Relaxed structures from a DFT study of SiH adsorbed on Si-terminated HfSi(210) (axes b < c < a)

They can include metastable forms and reference structures, such as a clean host or a free molecule. Learned potentials proposed many of the starting structures, and made any amorphous part.

A slab (HHf24Si25), relaxed in rev-vdW-DF2 with the first 20 atoms held:
50
Lattice="11.48 0 0 -4.7718 9.3161 0 0 0 20" pbc="T T F"
Si 0.788 1.233 6
Si 4.815 4.577 6
Si -1.598 5.891 6
Si 2.429 9.235 6
Hf 9.566 1.217 6.156
Hf 3.223 2.393 6.156
Hf 7.18 5.875 6.156
Hf 0.837 7.051 6.156
Hf 6.514 2.595 6.669
Hf 0.172 3.771 6.669
Hf 4.129 7.253 6.669
Hf -2.214 8.428 6.669
Si 4.923 0.411 6.825
Si 8.95 3.754 6.825
Si 2.537 5.069 6.825
Si 6.564 8.412 6.825
Si 2.329 3.303 8.543
Si 7.395 4.618 8.543
Si -0.057 7.961 8.543
Si 5.009 9.276 8.543
Hf 4.683 4.612 8.748
Hf 0.74 1.105 8.76
Hf -1.652 5.759 8.759
Hf 2.3 9.272 8.758
Hf 4.03 1.336 9.248
Hf 1.644 5.995 9.247
Hf 6.791 7.144 9.236
Hf 9.187 2.498 9.264
Si 6.455 2.521 9.355
Si 0.089 3.76 9.362
Si 4.069 7.183 9.35
Si -2.307 8.412 9.352
Hf 2.255 3.332 11.187
Hf 7.376 4.526 11.201
Hf -0.139 8.001 11.185
Hf 5.006 9.166 11.18
Si -0.115 2.069 11.325
Si 4.951 3.321 11.337
Si -2.531 6.753 11.315
Si 2.575 7.981 11.352
Hf 1.595 0.083 11.63
Hf 6.731 1.239 11.628
Hf 4.362 5.903 11.622
Hf -0.786 4.743 11.691
Si 6.658 7.219 12.042
Si 3.993 1.188 12.067
Si 9.083 2.442 12.09
Si 1.63 5.85 12.058
Si 8.664 4.288 13.567
H -1.327 4.874 13.678

A slab (HHf24Si25), relaxed in rev-vdW-DF2 with the first 20 atoms held:
50
Lattice="11.48 0 0 -4.7718 9.3161 0 0 0 20" pbc="T T F"
Si 0.788 1.233 6
Si 4.815 4.577 6
Si -1.598 5.891 6
Si 2.429 9.235 6
Hf 9.566 1.217 6.156
Hf 3.223 2.393 6.156
Hf 7.18 5.875 6.156
Hf 0.837 7.051 6.156
Hf 6.514 2.595 6.669
Hf 0.172 3.771 6.669
Hf 4.129 7.253 6.669
Hf -2.214 8.428 6.669
Si 4.923 0.411 6.825
Si 8.95 3.754 6.825
Si 2.537 5.069 6.825
Si 6.564 8.412 6.825
Si 2.329 3.303 8.543
Si 7.395 4.618 8.543
Si -0.057 7.961 8.543
Si 5.009 9.276 8.543
Hf 0.756 1.1 8.748
Hf 2.298 9.261 8.748
Hf 4.682 4.599 8.76
Hf -1.657 5.774 8.772
Hf 4.038 1.335 9.239
Hf 9.17 2.502 9.228
Hf 1.648 6.015 9.234
Hf 6.8 7.14 9.251
Si 4.074 7.175 9.347
Si 6.452 2.518 9.355
Si 0.076 3.782 9.356
Si -2.305 8.426 9.402
Si -0.193 2.017 11.123
Hf 2.234 3.334 11.231
Hf 7.384 4.512 11.192
Hf -0.138 7.973 11.186
Hf 4.976 9.156 11.185
Si 2.567 7.976 11.342
Si 4.959 3.303 11.357
Si -2.525 6.721 11.387
Hf 6.742 1.229 11.623
Hf 4.361 5.901 11.626
Hf 1.547 0.119 11.72
Hf -0.781 4.686 11.695
Si 4.033 1.148 12.02
Si 1.605 5.899 12.044
Si 9.037 2.509 12.052
Si 6.664 7.186 12.075
H 2.08 3.234 13.193
Si 0.605 2.535 13.333

A slab (HHf24Si25), relaxed in rev-vdW-DF2 with the first 20 atoms held:
50
Lattice="11.48 0 0 -4.7718 9.3161 0 0 0 20" pbc="T T F"
Si 0.788 1.233 6
Si 4.815 4.577 6
Si -1.598 5.891 6
Si 2.429 9.235 6
Hf 9.566 1.217 6.156
Hf 3.223 2.393 6.156
Hf 7.18 5.875 6.156
Hf 0.837 7.051 6.156
Hf 6.514 2.595 6.669
Hf 0.172 3.771 6.669
Hf 4.129 7.253 6.669
Hf -2.214 8.428 6.669
Si 4.923 0.411 6.825
Si 8.95 3.754 6.825
Si 2.537 5.069 6.825
Si 6.564 8.412 6.825
Si 2.329 3.303 8.543
Si 7.395 4.618 8.543
Si -0.057 7.961 8.543
Si 5.009 9.276 8.543
Hf 7.074 0.021 8.685
Hf 0.731 1.109 8.767
Hf 4.688 4.6 8.761
Hf -1.649 5.766 8.764
Hf 4.03 1.343 9.242
Hf 1.635 5.958 9.224
Hf 6.813 7.135 9.242
Hf 9.174 2.488 9.251
Si 4.096 7.149 9.329
Si -2.313 8.422 9.342
Si 6.453 2.537 9.411
Si 0.069 3.75 9.36
Si 2.444 7.96 10.882
Hf 2.235 3.362 11.193
Hf 7.378 4.539 11.202
Hf -0.195 8.014 11.193
Hf 4.931 9.151 11.242
Si -0.168 2.059 11.347
Si -2.512 6.726 11.342
Si 4.954 3.34 11.391
Hf 1.594 0.078 11.632
Hf -0.796 4.726 11.64
Hf 6.752 1.145 11.699
Hf 4.321 5.979 11.676
Si 3.976 1.216 12.069
Si 9.022 2.555 12.061
Si 1.595 5.896 12.115
Si 6.728 7.172 12.052
H 4.454 7.708 12.767
Si 2.695 8.088 13.199

A slab (HHf24Si25), relaxed in rev-vdW-DF2 with the first 20 atoms held:
50
Lattice="11.48 0 0 -4.7718 9.3161 0 0 0 20" pbc="T T F"
Si 0.788 1.233 6
Si 4.815 4.577 6
Si -1.598 5.891 6
Si 2.429 9.235 6
Hf 9.566 1.217 6.156
Hf 3.223 2.393 6.156
Hf 7.18 5.875 6.156
Hf 0.837 7.051 6.156
Hf 6.514 2.595 6.669
Hf 0.172 3.771 6.669
Hf 4.129 7.253 6.669
Hf -2.214 8.428 6.669
Si 4.923 0.411 6.825
Si 8.95 3.754 6.825
Si 2.537 5.069 6.825
Si 6.564 8.412 6.825
Si 2.329 3.303 8.543
Si 7.395 4.618 8.543
Si -0.057 7.961 8.543
Si 5.009 9.276 8.543
Hf 0.736 1.109 8.758
Hf 4.684 4.601 8.754
Hf -1.647 5.761 8.759
Hf 2.291 9.273 8.757
Hf 4.031 1.346 9.236
Hf 6.798 7.148 9.247
Hf 9.181 2.487 9.254
Hf 1.649 5.994 9.255
Si 4.085 7.171 9.32
Si 6.458 2.52 9.389
Si 0.081 3.764 9.357
Si -2.309 8.427 9.352
Hf 2.238 3.348 11.191
Hf 7.366 4.531 11.198
Si 2.571 7.949 11.16
Hf -0.179 7.998 11.225
Hf 4.975 9.183 11.183
Si -0.16 2.074 11.338
Si -2.553 6.723 11.329
Si 4.961 3.321 11.352
Hf 1.584 0.088 11.638
Hf -0.812 4.722 11.627
Hf 4.36 5.905 11.607
Hf 6.734 1.184 11.701
Si 3.95 1.249 12.039
Si 9.019 2.542 12.075
Si 1.628 5.873 12.14
Si 6.653 7.198 12.067
H -0.12 8.028 13.249
Si 1.501 8.121 13.426

A slab (HHf24Si25), relaxed in rev-vdW-DF2 with the first 20 atoms held:
50
Lattice="11.48 0 0 -4.7718 9.3161 0 0 0 20" pbc="T T F"
Si 0.788 1.233 6
Si 4.815 4.577 6
Si -1.598 5.891 6
Si 2.429 9.235 6
Hf 9.566 1.217 6.156
Hf 3.223 2.393 6.156
Hf 7.18 5.875 6.156
Hf 0.837 7.051 6.156
Hf 6.514 2.595 6.669
Hf 0.172 3.771 6.669
Hf 4.129 7.253 6.669
Hf -2.214 8.428 6.669
Si 4.923 0.411 6.825
Si 8.95 3.754 6.825
Si 2.537 5.069 6.825
Si 6.564 8.412 6.825
Si 2.329 3.303 8.543
Si 7.395 4.618 8.543
Si -0.057 7.961 8.543
Si 5.009 9.276 8.543
Hf 2.298 9.279 8.746
Hf 0.74 1.113 8.762
Hf 4.688 4.626 8.754
Hf -1.648 5.769 8.763
Hf 4.022 1.332 9.232
Hf 9.185 2.475 9.238
Hf 1.647 6.001 9.244
Si 6.448 2.535 9.348
Hf 6.782 7.14 9.269
Si 0.079 3.765 9.353
Si 4.06 7.198 9.37
Si -2.317 8.412 9.356
Hf 2.246 3.351 11.183
Hf 7.361 4.52 11.219
Hf -0.144 8.004 11.181
Hf 4.964 9.233 11.171
Si 4.943 3.322 11.312
Si -2.53 6.748 11.345
Si 2.559 7.991 11.341
Si -0.14 2.091 11.351
Hf 1.623 0.129 11.627
Hf 6.753 1.253 11.621
Hf -0.789 4.76 11.634
Hf 4.375 5.912 11.694
Si 4.016 1.212 12.059
Si 9.052 2.551 12.052
Si 1.605 5.859 12.061
Si 6.661 7.357 12.111
Si 6.425 5.478 13.602
H 4.835 5.549 13.671
